Relaxed structures from a DFT study of CH3C(O)CHC(CH2)O adsorbed on Rh(211)

They can include metastable forms and reference structures, such as a clean host or a free molecule. Learned potentials proposed many of the starting structures, and made any amorphous part.

A slab (C5H6O2Rh72), relaxed in rev-vdW-DF2 with the first 36 atoms held:
85
Lattice="10.4379 0 0 -2.0876 10.227 0 0 0 25" pbc="T T F"
Rh 9.394 0.852 6
Rh 7.307 2.557 6
Rh 5.219 4.261 6
Rh 3.131 5.966 6
Rh 1.044 7.67 6
Rh -1.044 9.375 6
Rh 3.479 0 6.778
Rh 1.392 1.704 6.778
Rh -0.696 3.409 6.778
Rh 7.654 5.114 6.778
Rh 5.567 6.818 6.778
Rh 3.479 8.523 6.778
Rh 5.915 0.852 7.556
Rh 3.827 2.557 7.556
Rh 1.74 4.261 7.556
Rh -0.348 5.966 7.556
Rh 8.002 7.67 7.556
Rh 5.915 9.375 7.556
Rh 0 0 8.334
Rh 8.35 1.704 8.334
Rh 6.263 3.409 8.334
Rh 4.175 5.114 8.334
Rh 2.088 6.818 8.334
Rh 0 8.523 8.334
Rh 2.436 0.852 9.112
Rh 0.348 2.557 9.112
Rh 8.698 4.261 9.112
Rh 6.611 5.966 9.112
Rh 4.523 7.67 9.112
Rh 2.436 9.375 9.112
Rh 6.959 0 9.89
Rh 4.871 1.704 9.89
Rh 2.783 3.409 9.89
Rh 0.696 5.114 9.89
Rh -1.392 6.818 9.89
Rh 6.959 8.523 9.89
Rh 5.211 4.242 10.648
Rh 3.127 5.955 10.639
Rh 1.035 7.66 10.647
Rh 9.386 0.84 10.655
Rh 7.299 2.539 10.653
Rh -1.064 9.362 10.656
Rh 1.374 1.684 11.4
Rh 9.727 3.385 11.401
Rh 7.635 5.093 11.4
Rh 5.546 6.799 11.425
Rh 3.473 8.499 11.417
Rh 1.368 10.203 11.407
Rh 5.916 0.854 12.173
Rh 3.81 2.567 12.208
Rh 1.736 4.261 12.164
Rh -0.354 5.969 12.165
Rh 8.021 7.663 12.211
Rh 5.905 9.347 12.189
Rh 8.357 1.704 13.045
Rh 6.265 3.404 13.034
Rh 4.187 5.099 12.981
Rh 2.089 6.823 12.97
Rh -0.009 8.524 13.03
Rh 8.348 10.225 13.046
Rh 2.433 0.859 13.707
Rh 0.362 2.55 13.695
Rh 8.68 4.239 13.688
Rh 6.63 5.963 13.699
Rh 2.435 9.378 13.69
Rh 4.477 7.602 13.855
Rh 4.856 1.654 14.418
Rh 0.677 5.122 14.428
Rh 6.918 8.504 14.422
Rh 4.843 10.197 14.414
Rh 2.782 3.44 14.48
Rh 9.028 6.781 14.509
H 1.512 7.486 15.657
C 2.985 5.94 15.949
C 1.605 6.415 15.88
C 4.06 6.926 15.883
O 3.275 4.683 16.061
H 5.01 6.513 16.245
O -0.702 6.61 16.4
H 3.796 7.882 16.358
C 0.391 5.85 16.461
H -0.514 4.102 17.309
H 1.279 4.135 17.435
C 0.366 4.74 17.473
H 0.272 5.188 18.478

A slab (C5H6O2Rh72), relaxed in rev-vdW-DF2 with the first 36 atoms held:
85
Lattice="10.4379 0 0 -2.0876 10.227 0 0 0 25" pbc="T T F"
Rh 9.394 0.852 6
Rh 7.307 2.557 6
Rh 5.219 4.261 6
Rh 3.131 5.966 6
Rh 1.044 7.67 6
Rh -1.044 9.375 6
Rh 3.479 0 6.778
Rh 1.392 1.704 6.778
Rh -0.696 3.409 6.778
Rh 7.654 5.114 6.778
Rh 5.567 6.818 6.778
Rh 3.479 8.523 6.778
Rh 5.915 0.852 7.556
Rh 3.827 2.557 7.556
Rh 1.74 4.261 7.556
Rh -0.348 5.966 7.556
Rh 8.002 7.67 7.556
Rh 5.915 9.375 7.556
Rh 0 0 8.334
Rh 8.35 1.704 8.334
Rh 6.263 3.409 8.334
Rh 4.175 5.114 8.334
Rh 2.088 6.818 8.334
Rh 0 8.523 8.334
Rh 2.436 0.852 9.112
Rh 0.348 2.557 9.112
Rh 8.698 4.261 9.112
Rh 6.611 5.966 9.112
Rh 4.523 7.67 9.112
Rh 2.436 9.375 9.112
Rh 6.959 0 9.89
Rh 4.871 1.704 9.89
Rh 2.783 3.409 9.89
Rh 0.696 5.114 9.89
Rh -1.392 6.818 9.89
Rh 6.959 8.523 9.89
Rh 9.382 0.842 10.657
Rh 7.299 2.546 10.654
Rh 5.212 4.241 10.657
Rh 3.121 5.955 10.653
Rh 1.036 7.663 10.656
Rh -1.059 9.358 10.656
Rh 1.37 1.683 11.393
Rh 9.717 3.396 11.421
Rh 7.647 5.08 11.421
Rh 5.559 6.789 11.398
Rh 3.467 8.509 11.389
Rh 1.369 10.21 11.399
Rh 5.907 0.856 12.178
Rh 3.81 2.573 12.209
Rh 1.738 4.261 12.174
Rh -0.348 5.956 12.199
Rh 8.024 7.648 12.204
Rh 5.923 9.369 12.176
Rh 8.349 1.702 13.037
Rh 6.251 3.404 13.029
Rh 4.174 5.116 13.023
Rh 2.093 6.826 13.024
Rh 0.002 8.516 13.038
Rh -2.081 10.216 13.037
Rh 2.443 0.855 13.7
Rh 0.348 2.5 13.671
Rh 6.589 5.98 13.69
Rh 4.512 7.666 13.689
Rh 2.429 9.36 13.693
Rh 8.635 4.235 13.815
Rh 4.861 1.646 14.419
Rh 0.693 5.027 14.427
Rh 6.905 8.511 14.416
Rh 4.837 10.185 14.412
Rh 2.785 3.388 14.494
Rh 9.025 6.842 14.474
C 8.333 4.024 15.921
H 8.469 2.963 16.158
H 7.341 4.412 16.176
C -1.004 4.916 16.279
O 2.671 4.162 16.363
C 0.317 4.324 16.411
O -1.238 6.202 16.419
H 2.698 6.809 16.445
H 0.336 3.23 16.47
C 1.615 4.963 16.471
C 1.876 6.34 17.007
H 0.978 6.967 16.965
H 2.197 6.245 18.059

A slab (C5H6O2Rh72), relaxed in rev-vdW-DF2 with the first 36 atoms held:
85
Lattice="10.4379 0 0 -2.0876 10.227 0 0 0 25" pbc="T T F"
Rh 9.394 0.852 6
Rh 7.307 2.557 6
Rh 5.219 4.261 6
Rh 3.131 5.966 6
Rh 1.044 7.67 6
Rh -1.044 9.375 6
Rh 3.479 0 6.778
Rh 1.392 1.704 6.778
Rh -0.696 3.409 6.778
Rh 7.654 5.114 6.778
Rh 5.567 6.818 6.778
Rh 3.479 8.523 6.778
Rh 5.915 0.852 7.556
Rh 3.827 2.557 7.556
Rh 1.74 4.261 7.556
Rh -0.348 5.966 7.556
Rh 8.002 7.67 7.556
Rh 5.915 9.375 7.556
Rh 0 0 8.334
Rh 8.35 1.704 8.334
Rh 6.263 3.409 8.334
Rh 4.175 5.114 8.334
Rh 2.088 6.818 8.334
Rh 0 8.523 8.334
Rh 2.436 0.852 9.112
Rh 0.348 2.557 9.112
Rh 8.698 4.261 9.112
Rh 6.611 5.966 9.112
Rh 4.523 7.67 9.112
Rh 2.436 9.375 9.112
Rh 6.959 0 9.89
Rh 4.871 1.704 9.89
Rh 2.783 3.409 9.89
Rh 0.696 5.114 9.89
Rh -1.392 6.818 9.89
Rh 6.959 8.523 9.89
Rh 1.036 7.655 10.646
Rh 9.389 0.834 10.665
Rh 7.297 2.545 10.651
Rh 5.204 4.248 10.651
Rh 3.124 5.958 10.65
Rh -1.064 9.355 10.671
Rh 1.366 1.689 11.416
Rh 9.73 3.386 11.407
Rh 7.635 5.093 11.396
Rh 5.546 6.799 11.399
Rh 3.462 8.501 11.402
Rh 1.37 10.206 11.394
Rh 5.924 0.835 12.182
Rh 3.828 2.558 12.17
Rh 1.729 4.254 12.18
Rh -0.354 5.968 12.168
Rh 7.981 7.679 12.217
Rh 5.91 9.371 12.181
Rh 0.034 0.022 13.048
Rh 8.342 1.713 12.998
Rh 6.259 3.402 13.03
Rh 4.172 5.112 13.03
Rh 2.081 6.814 13.037
Rh 0.006 8.517 13.024
Rh 2.471 0.856 13.694
Rh 8.68 4.26 13.683
Rh 6.603 5.947 13.686
Rh 4.497 7.656 13.688
Rh 2.425 9.362 13.693
Rh 0.319 2.577 13.813
Rh 4.847 1.672 14.409
Rh 2.78 3.387 14.414
Rh 0.662 5.11 14.413
Rh 9.031 6.756 14.411
Rh 6.932 0.037 14.474
Rh 6.889 8.375 14.533
O 8.091 9.992 15.251
C 9.537 0.814 15.706
C -0.135 2.034 15.845
C 8.151 0.71 16.122
H 0.878 1.841 16.226
H 9.788 2.841 16.378
O 6.022 8.509 16.412
H 7.73 1.621 16.555
C 5.469 9.681 16.578
H 3.632 8.915 17.37
H 5.907 0.463 17.56
C 4.344 9.726 17.579
H 4.758 9.562 18.589

A slab (C5H6O2Rh72), relaxed in rev-vdW-DF2 with the first 36 atoms held:
85
Lattice="10.4379 0 0 -2.0876 10.227 0 0 0 25" pbc="T T F"
Rh 9.394 0.852 6
Rh 7.307 2.557 6
Rh 5.219 4.261 6
Rh 3.131 5.966 6
Rh 1.044 7.67 6
Rh -1.044 9.375 6
Rh 3.479 0 6.778
Rh 1.392 1.704 6.778
Rh -0.696 3.409 6.778
Rh 7.654 5.114 6.778
Rh 5.567 6.818 6.778
Rh 3.479 8.523 6.778
Rh 5.915 0.852 7.556
Rh 3.827 2.557 7.556
Rh 1.74 4.261 7.556
Rh -0.348 5.966 7.556
Rh 8.002 7.67 7.556
Rh 5.915 9.375 7.556
Rh 0 0 8.334
Rh 8.35 1.704 8.334
Rh 6.263 3.409 8.334
Rh 4.175 5.114 8.334
Rh 2.088 6.818 8.334
Rh 0 8.523 8.334
Rh 2.436 0.852 9.112
Rh 0.348 2.557 9.112
Rh 8.698 4.261 9.112
Rh 6.611 5.966 9.112
Rh 4.523 7.67 9.112
Rh 2.436 9.375 9.112
Rh 6.959 0 9.89
Rh 4.871 1.704 9.89
Rh 2.783 3.409 9.89
Rh 0.696 5.114 9.89
Rh -1.392 6.818 9.89
Rh 6.959 8.523 9.89
Rh 9.383 0.842 10.654
Rh 7.299 2.55 10.654
Rh 5.211 4.249 10.653
Rh 3.123 5.948 10.653
Rh 1.035 7.664 10.652
Rh -1.054 9.368 10.657
Rh 1.365 1.691 11.398
Rh 9.71 3.396 11.421
Rh 7.629 5.095 11.437
Rh 5.56 6.782 11.425
Rh 3.462 8.495 11.396
Rh 1.375 10.212 11.388
Rh 5.913 0.851 12.172
Rh 3.818 2.559 12.176
Rh 1.721 4.276 12.2
Rh -0.358 5.955 12.187
Rh 8.004 7.651 12.194
Rh 5.922 9.366 12.175
Rh 8.353 1.689 13.029
Rh 6.253 3.389 13.008
Rh 4.158 5.111 13.023
Rh 2.08 6.817 13.025
Rh 0.01 8.53 13.028
Rh -2.08 10.225 13.039
Rh 2.431 0.836 13.692
Rh 0.358 2.547 13.693
Rh 4.503 7.675 13.692
Rh 2.426 9.368 13.69
Rh 8.693 4.218 13.784
Rh 6.573 5.955 13.773
Rh 4.836 1.658 14.414
Rh 2.779 3.354 14.414
Rh -1.375 6.859 14.445
Rh 6.904 8.532 14.411
Rh 4.827 10.197 14.412
Rh 0.707 5.105 14.465
O 6.476 5.462 15.8
H 7.469 3.106 15.876
C 8.251 3.873 15.854
C 7.746 5.217 16.023
H 9.176 3.622 16.378
O 0.357 5.408 16.433
C 8.559 6.363 16.452
C -0.447 6.44 16.586
H 1.091 7.935 16.642
H 7.975 7.18 16.892
C 0.172 7.676 17.187
H -0.513 8.533 17.172
H 0.453 7.456 18.231

A slab (C5H6O2Rh72), relaxed in rev-vdW-DF2 with the first 36 atoms held:
85
Lattice="10.4379 0 0 -2.0876 10.227 0 0 0 25" pbc="T T F"
Rh 9.394 0.852 6
Rh 7.307 2.557 6
Rh 5.219 4.261 6
Rh 3.131 5.966 6
Rh 1.044 7.67 6
Rh -1.044 9.375 6
Rh 3.479 0 6.778
Rh 1.392 1.704 6.778
Rh -0.696 3.409 6.778
Rh 7.654 5.114 6.778
Rh 5.567 6.818 6.778
Rh 3.479 8.523 6.778
Rh 5.915 0.852 7.556
Rh 3.827 2.557 7.556
Rh 1.74 4.261 7.556
Rh -0.348 5.966 7.556
Rh 8.002 7.67 7.556
Rh 5.915 9.375 7.556
Rh 0 0 8.334
Rh 8.35 1.704 8.334
Rh 6.263 3.409 8.334
Rh 4.175 5.114 8.334
Rh 2.088 6.818 8.334
Rh 0 8.523 8.334
Rh 2.436 0.852 9.112
Rh 0.348 2.557 9.112
Rh 8.698 4.261 9.112
Rh 6.611 5.966 9.112
Rh 4.523 7.67 9.112
Rh 2.436 9.375 9.112
Rh 6.959 0 9.89
Rh 4.871 1.704 9.89
Rh 2.783 3.409 9.89
Rh 0.696 5.114 9.89
Rh -1.392 6.818 9.89
Rh 6.959 8.523 9.89
Rh 5.213 4.246 10.648
Rh 3.121 5.954 10.641
Rh 1.022 7.659 10.641
Rh 9.387 0.846 10.655
Rh 7.298 2.541 10.654
Rh -1.062 9.361 10.659
Rh 1.373 1.684 11.404
Rh 9.728 3.389 11.4
Rh 7.64 5.098 11.398
Rh 5.542 6.8 11.413
Rh 3.469 8.491 11.419
Rh 1.377 10.204 11.392
Rh 5.942 0.837 12.197
Rh 3.835 2.553 12.179
Rh 1.74 4.264 12.18
Rh -0.348 5.959 12.204
Rh 7.979 7.692 12.215
Rh 5.912 9.364 12.177
Rh 10.431 0.005 13.045
Rh 8.36 1.712 13.037
Rh 6.28 3.403 13.031
Rh 4.176 5.087 12.989
Rh 2.061 6.828 12.966
Rh -0.015 8.531 13.032
Rh 2.428 0.848 13.702
Rh 0.351 2.578 13.708
Rh 8.72 4.261 13.706
Rh 6.625 5.926 13.676
Rh 2.395 9.385 13.669
Rh 4.429 7.594 13.818
Rh 4.851 1.667 14.403
Rh 2.79 3.36 14.447
Rh 9.005 6.788 14.422
Rh 4.86 10.201 14.436
Rh 0.737 5.157 14.492
Rh 6.881 8.441 14.472
C 4.344 6.661 15.803
O 1.981 6.118 15.91
C 3.21 5.724 15.961
H 5.324 6.191 15.958
C 4.299 8.086 16.033
O 5.439 8.816 16.087
C 3.498 4.318 16.186
H 2.162 8.396 16.279
H 4.543 4.073 16.405
C 3.114 8.72 16.722
H 3.196 9.815 16.7
H 2.774 3.847 16.873
H 3.113 8.389 17.777
